Relaxed structures from a DFT study of the reaction NH* → H* + N* on Mo(110) precovered with 12.5 NH per nm²

They can include metastable forms and reference structures, such as a clean host or a free molecule. Learned potentials proposed many of the starting structures, and made any amorphous part.

A slab (H14Mo64N14), relaxed in rev-vdW-DF2 with the first 32 atoms held:
92
Lattice="10.9074 0 0 -3.6358 10.2836 0 0 0 22.5" pbc="T T F"
Mo 0 0 6
Mo 2.727 0 6
Mo 5.454 0 6
Mo 8.181 0 6
Mo -0.909 2.571 6
Mo 1.818 2.571 6
Mo 4.545 2.571 6
Mo 7.272 2.571 6
Mo -1.818 5.142 6
Mo 0.909 5.142 6
Mo 3.636 5.142 6
Mo 6.363 5.142 6
Mo -2.727 7.713 6
Mo 0 7.713 6
Mo 2.727 7.713 6
Mo 5.454 7.713 6
Mo 0.909 1.285 8.226
Mo 3.636 1.285 8.226
Mo 6.363 1.285 8.226
Mo 9.089 1.285 8.226
Mo 0 3.856 8.226
Mo 2.727 3.856 8.226
Mo 5.454 3.856 8.226
Mo 8.181 3.856 8.226
Mo -0.909 6.427 8.226
Mo 1.818 6.427 8.226
Mo 4.545 6.427 8.226
Mo 7.272 6.427 8.226
Mo -1.818 8.998 8.226
Mo 0.909 8.998 8.226
Mo 3.636 8.998 8.226
Mo 6.363 8.998 8.226
Mo 5.429 0.012 10.443
Mo 10.896 0.005 10.444
Mo 8.153 0.063 10.445
Mo 7.245 2.639 10.435
Mo 6.338 5.223 10.425
Mo 0.019 7.661 10.442
Mo 2.698 7.752 10.432
Mo 5.427 7.785 10.439
Mo 1.841 2.54 10.537
Mo 4.496 2.589 10.491
Mo 9.992 2.563 10.453
Mo -1.82 5.147 10.481
Mo 0.93 5.094 10.478
Mo 3.587 5.186 10.474
Mo -2.723 7.729 10.482
Mo -0.905 10.253 10.466
Mo 6.266 1.651 12.649
Mo 5.346 4.257 12.631
Mo -0.971 6.26 12.709
Mo 7.137 6.527 12.748
Mo 4.39 6.847 12.653
Mo 0.965 8.566 12.714
Mo -1.839 8.806 12.699
Mo 6.264 9.114 12.748
Mo 3.499 9.388 12.67
Mo 3.73 0.866 12.769
Mo 0.878 1.112 12.773
Mo 9.001 1.399 12.758
Mo -0.073 3.707 12.761
Mo 8.053 3.953 12.758
Mo 1.844 5.944 12.8
Mo 2.795 3.369 12.965
N 4.703 2.585 13.718
N 3.766 5.144 13.705
N 2.681 7.68 13.738
N 1.811 10.248 13.75
N -0.423 2.076 14.014
N 7.665 2.335 14.005
N -1.353 4.69 13.99
N 6.746 4.918 14.002
N -2.216 7.233 13.973
N 5.832 7.487 13.99
N -3.109 9.756 13.985
N 4.933 10.048 13.994
N 2.339 1.666 14.094
N 1.355 4.354 14.079
H 4.719 2.535 14.747
H 3.746 5.188 14.735
H 2.73 7.721 14.768
H 1.875 10.224 14.779
H -0.447 2.112 15.04
H 7.645 2.349 15.032
H -1.413 4.74 15.014
H 6.706 4.931 15.029
H -2.295 7.236 14.995
H 5.812 7.524 15.017
H -3.129 9.742 15.011
H 4.93 10.084 15.021
H 2.231 1.633 15.116
H 1.185 4.333 15.094
